Relaxed structures: amorphous Hf44Sc31Al25 oxynitride with 28% N

A learned potential made each cell by melting and quenching, and DFT then relaxed it at 0 K.

A cell of the glass, with its volume free (Al10Hf18N17O45Sc13), relaxed in r2SCAN+rVV10:
103
Lattice="10.7038 0 0 0 10.7038 0 0 0 10.7038" pbc="T T T"
Hf 10.348 5.662 0.099
O 8.67 2.222 0.296
Hf 7.441 3.891 0.336
O 9.828 7.748 0.345
N 0.456 1.363 0.392
Al 8.076 7.519 0.52
O 5.757 10.424 0.557
Hf 4.079 9.266 0.724
O 3.38 0.721 0.76
O 5.72 4.948 0.777
O 1.529 6.605 0.766
O 8.553 10.272 0.753
O 8.337 5.828 1.08
Al 9.624 0.854 1.277
O 5.554 2.267 1.279
Sc 0.67 8.625 1.304
N 4.347 7.219 1.486
O 3.016 4.314 1.607
Hf 0.681 3.078 1.763
O 7.12 8.116 1.824
O 10.537 4.871 2.012
Sc 4.981 3.932 2.327
Hf 2.833 6.29 2.403
O 7.524 3.731 2.452
O 10.394 10.086 2.515
Sc 5.457 0.661 2.668
N 9.89 2.008 2.745
N 4.569 9.487 2.691
O 1.976 8.171 2.849
Sc 8.329 9.409 2.82
O 7.418 0.634 3.045
Sc 8.862 5.318 3.146
Al 8.149 2.238 3.245
Hf 5.638 7.618 3.296
O 1.527 3.01 3.514
O 4.974 5.585 3.538
O 9.581 7.342 3.571
Sc 0.607 0.805 3.882
O 2.669 0.848 3.952
O 4.996 2.832 4.076
Hf 3.305 9.6 4.274
Sc 0.682 7.519 4.351
N 7.241 8.603 4.371
N 2.193 5.919 4.493
O 7.499 5.802 4.601
O 5.044 0.202 4.767
O 7.846 2.921 4.838
Al 1.417 4.226 4.76
O 1.184 9.529 4.851
N 4.404 8.015 5.012
Sc 6.235 4.334 5.144
N 10.364 4.732 5.206
Hf 3.884 1.761 5.375
Sc 8.509 7.371 5.446
O 10.221 1.278 5.546
Sc 6.328 9.644 5.781
O 2.32 3.065 5.967
Hf 3.47 6.527 6.046
Hf 9.375 3.183 6.107
O 7.304 0.594 6.327
O 0.08 7.647 6.258
O 3.146 10.539 6.449
O 4.917 5.227 6.492
O 8.343 8.945 6.849
Sc 1.315 9.317 6.819
Hf 9.21 0.147 6.87
O 5.078 2.612 6.895
O 7.556 4.023 7.04
Sc 0.179 5.782 7.124
O 2.215 5.335 7.488
O 8.811 6.406 7.456
O 5.545 8.908 7.499
N 2.779 8.065 7.582
O 10.666 3.8 7.705
Al 3.937 9.567 7.744
Hf 6.929 2.016 7.754
N 8.976 1.811 7.942
Hf 1.92 3.264 7.935
O 10.523 9.802 8.082
Al 7.826 5.236 8.349
Hf 4.911 4.329 8.404
O 1.121 1.526 8.475
Sc 9.367 8.146 8.485
Al 6.11 7.824 8.751
N 6.192 5.984 8.97
O 0.361 6.786 9.004
O 3.864 0.016 9.072
O 6.623 0.563 9.126
N 3.474 2.988 9.373
N 6.227 3.144 9.39
Hf 2.3 7.283 9.447
Hf 10.085 2.631 9.522
N 8.933 4.529 9.659
N 7.584 8.412 9.656
O 3.583 5.612 9.817
O 4.638 7.992 9.814
Hf 1.961 0.477 10.058
Hf 4.993 1.502 10.187
N 0.939 3.997 10.317
Al 7.241 10.116 10.332
N 2.021 9.12 10.509
Al 2.735 4.201 10.565
Al 5.037 6.342 10.668

A cell of the glass, with its volume free (Al10Hf17N17O43Sc13), relaxed in r2SCAN+rVV10:
100
Lattice="10.6047 0 0 0 10.6047 0 0 0 10.6047" pbc="T T T"
O 2.495 9.973 0.024
O 0.386 6.944 0.102
O 7.608 8.521 0.114
O 10.186 9.649 0.119
Al 4.042 7.331 0.551
O 8.499 1.038 0.843
O 5.306 6.055 0.753
Sc 1.314 8.584 0.996
O 4.914 8.725 1.197
O 10.153 4.284 1.295
N 4.934 0.842 1.399
N 6.316 3.683 1.432
Sc 1.521 5.274 1.542
N 2.589 6.937 1.495
Hf 6.823 1.754 1.822
Hf 8.969 9.551 1.781
Hf 10.26 2.074 1.884
N 8.704 7.047 1.859
Sc 6.582 7.544 1.864
O 1.435 1.088 2.129
Sc 3.183 2.049 2.139
Hf 8.3 4.851 2.127
O 3.123 4.072 2.275
Hf 5.02 4.847 2.604
N 0.062 8.741 2.605
O 7.053 9.381 2.724
Hf 4.717 9.924 2.855
O 8.39 2.878 2.953
N 9.53 0.472 3.243
O 6.822 5.775 3.207
O 4.747 6.973 3.162
Al 2.808 7.254 3.237
O 2.845 9.086 3.227
O 1.123 6.26 3.449
O 0.308 2.985 3.577
O 6.486 1.025 3.711
Sc 1.004 10.301 3.68
O 3.729 1.041 3.839
Hf 9.893 7.326 3.918
O 9.198 5.272 3.981
N 5.251 4.01 4.557
Sc 0.587 4.693 4.63
Hf 9.434 1.967 4.701
O 5.449 9.046 4.687
Hf 7.274 10.021 4.806
O 3.234 6.73 4.933
Al 4.93 7.385 4.909
Sc 5.134 1.914 4.983
O 8.545 8.459 5.02
Sc 7.174 4.959 5.089
O 0.629 8.828 5.17
O 0.628 0.825 5.442
O 2.312 4.05 5.358
O 0.148 6.349 5.868
O 8.648 0.514 5.975
O 7.875 2.995 5.991
O 10.561 3.243 6.07
Hf 4.03 4.656 6.169
N 5.66 6.39 6.242
Hf 1.901 7.647 6.216
Sc 1.823 2.305 6.265
N 5.973 0.481 6.401
O 3.965 2.543 6.513
Sc 10.211 9.915 6.606
N 8.319 5.671 6.651
N 3.461 8.801 7.002
Hf 9.277 4.066 7.288
O 2.742 6.023 7.332
Al 9.839 6.775 7.407
Al 4.886 9.951 7.366
Al 7.157 6.766 7.461
Hf 7.301 1.55 7.579
N 0.783 7.911 7.94
Hf 4.51 7.005 8.109
O 5.926 8.693 8.141
O 0.559 0.112 8.185
O 2.046 2.704 8.165
O 4.528 4.558 8.274
N 8.552 7.739 8.317
Sc 4.171 2.522 8.494
N 8.12 0.068 8.633
N 10.217 5.28 8.73
Sc 2.225 9.393 8.679
O 4.178 0.296 8.753
O 8.833 2.783 8.756
O 6.149 2.591 8.923
O 6.29 6.291 8.942
Al 7.469 9.041 9.009
Hf 1.565 6.243 9.089
N 3.199 7.522 9.544
Hf 9.797 0.656 9.597
Al 1.751 2.889 9.861
Sc 6.113 4.564 9.958
Al 9.713 3.932 10.069
O 1.953 4.599 10.26
Hf 9.015 6.921 10.315
N 0.137 2.35 10.425
Al 3.898 0.418 10.521
O 3.228 2.132 10.486
O 8.186 4.986 10.505

A cell of the glass, with its volume free (Al10Hf18N17O42Sc11), relaxed in r2SCAN+rVV10:
98
Lattice="10.5954 0 0 0 10.5954 0 0 0 10.5954" pbc="T T T"
N 4.459 1.456 0.012
O 9.915 0.02 0.234
O 4.352 4.082 0.167
O 9.88 5.45 0.33
Hf 3.257 5.777 0.288
N 7.124 3.819 0.444
O 1.817 10.047 0.835
N 1.923 2.727 0.93
Hf 6.082 0.318 1.04
O 7.462 6.518 1.013
N 9.818 2.572 1.09
O 9.794 8.157 1.214
O 4.884 6.806 1.315
Al 3.042 8.894 1.335
O 6.84 8.998 1.256
Sc 0.794 1.051 1.607
Al 8.073 2.604 1.594
Hf 0.442 4.132 1.57
Al 9.184 6.585 1.584
O 1.977 5.615 1.738
Hf 3.781 2.587 1.797
Sc 6.179 4.915 1.912
Sc 8.862 9.766 2.053
O 7.726 0.899 2.195
O 4.481 9.437 2.214
O 2.074 8.076 2.637
N 5.29 1.412 2.697
O 4.507 4.167 2.839
Hf 6.077 7.867 2.91
N 9.813 5.672 3.039
N 7.55 3.54 3.098
O 10.406 10.507 3.134
N 2.42 1.339 3.297
O 7.922 8.53 3.488
O 1.076 3.938 3.573
Hf 1.324 6.266 3.591
Hf 4.019 0.19 3.734
N 6.487 6.015 3.748
Sc 6.697 1.99 4.127
Hf 1.208 9.365 4.19
Hf 8.308 4.975 4.277
Al 1.861 2.675 4.52
O 5.507 8.735 4.644
Sc 4.889 4.952 4.667
O 2.913 5.832 4.73
N 0.59 7.607 4.945
O 7.794 0.471 4.984
O 3.069 9.443 5.007
O 3.222 3.414 5.436
Hf 7.457 9.162 5.381
O 4.752 0.722 5.533
Sc 9.59 1.044 5.594
O 8.778 3.191 5.717
O 6.083 3.367 5.689
O 0.821 2.132 5.897
N 0.415 10.107 5.949
Al 4.549 9.466 6.115
O 7.948 5.535 6.38
Hf 2.748 5.19 6.646
O 4.707 5.898 6.559
Sc 4.462 2.365 6.724
N 8.719 8.377 6.705
Hf 0.169 8.249 6.812
Al 7.497 3.847 6.939
O 6.191 9.588 6.894
Sc 10.281 3.331 7.261
O 0.842 4.888 7.272
Al 8.333 6.848 7.546
Hf 1.047 0.592 7.605
O 2.03 6.97 7.619
N 9.3 0.886 7.681
O 3.751 9.114 7.666
O 2.997 1.203 8.035
O 3.553 3.81 7.98
O 5.724 1.425 8.069
Al 5.522 5.816 8.084
Sc 7.306 0.109 8.212
O 6.159 4.177 8.201
N 8.674 3.627 8.529
O 9.925 6.766 8.453
O 1.028 9.37 8.516
Al 0.91 6.026 8.812
Al 3.009 7.965 8.794
N 0.685 2.247 8.862
N 7.024 6.657 8.855
Sc 4.338 10.567 9.034
O 4.352 6.621 9.196
Hf 2.505 2.815 9.497
O 6.126 9.635 9.557
Hf 9.378 1.772 9.699
Hf 5.92 2.758 9.708
O 1.828 4.796 9.734
Hf 8.185 5.074 9.878
O 1.808 7.284 10.07
N 7.355 1.29 10.183
Hf 6.002 7.781 10.324
O 3.853 8.803 10.294
Sc 0.427 8.977 10.446

A cell of the glass, with its volume free (Al10Hf18N17O45Sc13), relaxed in r2SCAN+rVV10:
103
Lattice="10.7868 0 0 0 10.7868 0 0 0 10.7868" pbc="T T T"
O 9.044 0.259 0.228
Hf 2.108 0.884 0.211
N 8.648 3.136 0.176
Al 9.47 4.775 0.345
O 8.156 5.957 0.41
O 5.482 7.065 0.403
N 8.277 8.568 0.535
O 5.788 10.003 0.479
Al 6.9 2.675 0.569
O 5.63 4.044 0.587
Sc 1.702 6.517 0.679
Sc 4.165 8.631 0.775
O 3.536 2.119 1.015
Sc 10.026 1.72 1.243
Hf 7.567 10.334 1.412
O 10.592 5.526 1.471
Sc 6.484 5.697 1.636
O 0.995 0.262 1.701
Hf 3.738 4.067 1.744
Hf 9.381 7.319 1.735
N 6.611 1.462 1.889
N 2.543 7.846 1.973
N 2.285 5.242 2.321
Sc 4.685 1.145 2.479
O 3.619 10.182 2.519
O 10.777 2.949 2.753
O 4.865 5.377 2.844
O 10.367 8.776 2.831
Hf 1.559 9.362 2.797
O 8.981 0.833 2.869
O 7.709 6.73 2.944
N 7.1 3.984 3.169
O 7.606 9.416 3.256
O 4.305 2.935 3.378
Hf 0.712 4.767 3.418
Sc 3.358 6.607 3.556
Hf 7.427 1.91 3.781
O 9.992 5.982 3.848
O 5.027 7.845 3.805
O 5.691 0.574 4.237
Al 5.446 4.076 4.182
Hf 9.307 10.07 4.282
Al 10.771 2.264 4.423
Hf 8.41 4.912 4.412
Sc 4.254 9.601 4.402
Hf 6.958 7.849 4.478
O 0.361 0.49 4.577
N 2.043 8.9 4.786
O 1.346 3.364 4.874
O 1.968 5.875 4.92
N 9.198 3.068 5.041
O 3.376 0.387 5.244
O 4.522 5.002 5.434
Al 1.737 10.605 5.529
N 8.262 0.517 5.555
N 6.376 2.946 5.61
N 8.676 8.621 5.622
N 7.414 6.151 5.748
O 5.894 9.078 5.984
Hf 5.152 1.236 6.104
Hf 2.688 4.295 6.199
Sc 1.357 7.322 6.259
O 3.7 2.527 6.473
Hf 8.137 2.299 6.666
O 10.404 6.416 6.672
Al 8.78 7.09 6.66
Sc 6.132 4.86 7.001
Hf 7.805 9.89 7.073
N 1.422 0.251 7.267
O 6.627 0.844 7.538
O 1.549 3.129 7.538
O 3.568 8.163 7.506
Al 5.31 8.305 7.453
Al 2.658 1.598 7.571
O 2.159 5.772 7.628
O 4.041 0.231 7.826
O 7.73 3.865 8.02
O 5.657 6.721 8.147
O 0.917 8.278 8.055
O 9.73 2.093 8.159
N 4.521 4.389 8.17
Al 10.701 0.593 8.256
O 9.338 10.294 8.253
N 8.654 7.607 8.456
O 6.304 9.211 8.615
Hf 2.391 9.503 8.581
Sc 10.478 6.739 8.732
Hf 3.719 6.214 8.841
Al 9.039 3.41 9.135
O 2.908 2.046 9.307
Sc 5.428 0.107 9.382
Hf 1.358 3.776 9.394
N 10.345 4.745 9.481
O 0.788 10.604 9.699
Hf 4.471 3.288 9.755
O 5.999 1.945 9.947
Sc 7.159 7.514 9.91
O 2.897 7.677 10.062
Sc 9.744 9.339 10.055
O 3.409 10.226 10.273
N 2.938 4.789 10.408
O 0.734 2.389 10.71
O 10.768 7.629 10.778

A cell of the glass, with its volume free (Al10Hf17N16O43Sc12), relaxed in r2SCAN+rVV10:
98
Lattice="10.5567 0 0 0 10.5567 0 0 0 10.5567" pbc="T T T"
O 6.868 2.559 0.108
Al 2.8 2.886 0.141
Hf 1.067 5.239 0.121
Hf 3.577 0.136 0.211
O 8.261 10.382 0.18
O 5.997 5.237 0.442
Hf 3.343 7.498 0.515
Sc 10.363 0.268 0.765
O 4.257 2.537 0.987
O 8.978 4.224 0.961
O 1.382 3.412 1.073
O 10.493 6.439 1.24
Al 6.328 6.863 1.169
Hf 6.67 0.475 1.391
O 2.627 5.769 1.415
O 8.028 7.206 1.538
N 2.239 8.787 1.509
O 1.68 0.772 1.604
Hf 5.785 3.618 1.673
O 9.591 1.591 2.139
Al 9.03 5.732 2.068
N 4.848 7.215 2.17
N 4.623 10.355 2.178
O 9.871 9.277 2.255
Al 8.656 3.129 2.428
Sc 0.659 7.829 2.548
N 6.953 2.174 2.694
N 7.312 9.656 2.722
O 7.509 4.795 2.829
Sc 1.05 2.486 2.874
Hf 2.711 10.234 3.068
Sc 3.434 5.758 3.174
O 10.043 3.864 3.289
O 4.62 4.08 3.291
Al 8.418 8.166 3.295
Hf 5.518 8.863 3.367
Sc 9.281 0.181 3.691
O 2.836 1.603 3.704
N 9.443 6.553 3.735
O 1.717 6.671 3.906
O 2.141 4.093 4.096
Al 3.56 3.051 4.343
O 6.925 7.497 4.317
O 1.228 9.351 4.3
O 0.183 1.493 4.571
Hf 6.503 1.732 4.632
Sc 0.35 5.144 4.604
O 3.717 8.874 4.574
Hf 7.773 5.515 4.786
O 8.948 9.162 4.871
O 6.118 10.249 5.088
O 8.339 1.28 5.197
O 7.153 3.502 5.244
O 4.731 2.496 5.584
Hf 2.004 7.769 5.555
Al 9.64 2.376 5.806
Sc 1.035 0.195 5.978
N 9.494 4.272 6.003
O 6.107 5.518 6.036
O 3.424 6.452 6.139
Hf 7.519 8.676 6.215
Sc 4.5 10.004 6.183
O 2.862 0.613 6.321
O 8.359 6.869 6.453
O 0.838 6.358 6.692
Al 5.034 6.653 6.768
N 5.495 8.367 6.971
O 1.4 9.009 7.011
N 10.451 1.424 7.227
O 2.217 3.45 7.174
Hf 6.582 3.78 7.202
Sc 3.686 2.031 7.453
Hf 9.538 5.675 7.533
O 5.206 0.537 7.728
Sc 2.71 5.382 7.957
N 7.654 2.157 8.144
N 7.848 9.334 8.192
O 4.791 5.826 8.333
O 5.134 3.084 8.42
Sc 8.992 0.564 8.496
Hf 0.954 2.554 8.564
N 7.653 4.954 8.558
Sc 0.862 8.163 8.731
Hf 5.747 9.227 8.861
O 10.421 4.343 9.022
Al 6.077 1.692 9.09
O 9.699 7.126 9.052
Al 6.248 5.879 9.341
N 2.533 1.478 9.459
N 2.039 6.712 9.511
O 2.547 4.182 9.569
Hf 8.511 3.39 9.721
O 3.78 8.987 9.673
O 10.379 9.58 9.69
O 9.949 1.848 9.868
N 6.475 7.623 10.006
Hf 8.516 8.441 10.05
N 5.544 0.31 10.188

A cell of the glass, with its volume free (Al10Hf17N17O43Sc13), relaxed in r2SCAN+rVV10:
100
Lattice="10.5814 0 0 0 10.5814 0 0 0 10.5814" pbc="T T T"
Sc 6.848 1.418 0.023
O 9.815 5.154 0.023
O 2.437 9.869 0.081
O 1.918 4.562 0.302
O 10.28 10.307 0.373
N 2.559 7.216 0.472
O 10.424 2.684 0.638
N 4.911 8.865 0.716
Sc 3.985 0.442 0.753
Sc 4.823 6.743 0.824
O 4.432 4.717 0.868
N 8.371 8.188 1.217
Sc 1.897 2.788 1.286
O 7.56 5.561 1.383
Al 10.299 1.097 1.537
Hf 8.616 3.751 1.495
Al 2.693 8.701 1.703
O 6.12 0.457 1.805
O 8.623 1.426 1.929
O 3.667 1.974 2.055
Sc 1.956 5.804 2.089
O 6.74 3.046 2.18
Al 7.488 7.039 2.312
Sc 4.827 3.563 2.529
Al 5.473 9.393 2.505
O 1.144 8.956 2.573
N 1.114 1.406 2.717
Sc 9.85 8.424 2.713
O 5.825 7.408 2.757
N 3.688 9.895 2.815
Al 7.151 1.459 2.897
O 2.25 4.044 2.912
N 3.185 7.065 3.088
O 0.355 6.626 3.158
O 9.656 4.048 3.321
Hf 2.919 0.944 3.733
O 8.401 7.2 3.791
Sc 0.849 3.108 4.096
O 5.094 4.721 4.139
O 6.42 9.69 4.06
O 4.848 1.989 4.309
Hf 1.856 8.063 4.348
Hf 4.634 6.662 4.451
O 9.52 9.455 4.535
O 7.624 1.71 4.564
Hf 9.817 5.826 4.759
O 1.711 10 5.187
O 2.568 2.513 5.281
Hf 7.691 8.674 5.285
Sc 5.995 0.734 5.538
O 8.127 4.8 5.487
N 10.558 1.707 5.567
Hf 8.876 2.866 5.638
O 3.539 7.983 5.613
Al 10.558 10.488 5.602
Hf 4.471 3.599 5.816
N 0.285 4.314 5.754
N 0.73 7.075 5.774
O 3.444 5.492 5.927
O 6.198 7.221 5.857
O 8.657 7.182 6.426
O 4.548 0.013 6.617
O 7.404 10.156 6.607
Al 7.35 5.881 6.672
O 5.73 2.298 6.871
Hf 1.556 5.443 6.854
Sc 2.978 9.469 6.908
Hf 1.387 2.306 7.1
N 5.761 4.928 7.149
N 10.044 10.039 7.39
N 8.407 2.338 7.548
Hf 10.336 7.972 7.486
O 3.353 3.226 7.592
Sc 4.63 6.554 7.596
N 2.322 0.647 7.842
Al 8.477 0.393 7.852
Sc 4.254 1.39 8.152
O 0.156 6.129 8.177
Hf 6.809 3.525 8.283
O 8.124 5.215 8.316
O 1.075 3.926 8.377
N 1.537 8.524 8.445
O 4.225 8.535 8.475
O 3.015 5.78 8.624
O 0.063 1.66 8.744
Hf 0.939 10.458 9.098
Hf 9.783 3.361 9.262
O 9.21 7.947 9.309
O 5.314 2.927 9.488
N 7.717 10.388 9.525
Hf 3.52 3.963 9.635
N 6.141 6.922 9.63
Hf 5.922 9.028 9.579
O 5.156 0.423 9.682
Al 2.872 8.389 9.677
Sc 1.135 6.05 9.842
Hf 8.138 6.368 10.045
O 2.901 2.116 10.19
N 7.921 3.15 10.175
Al 8.879 9.312 10.459
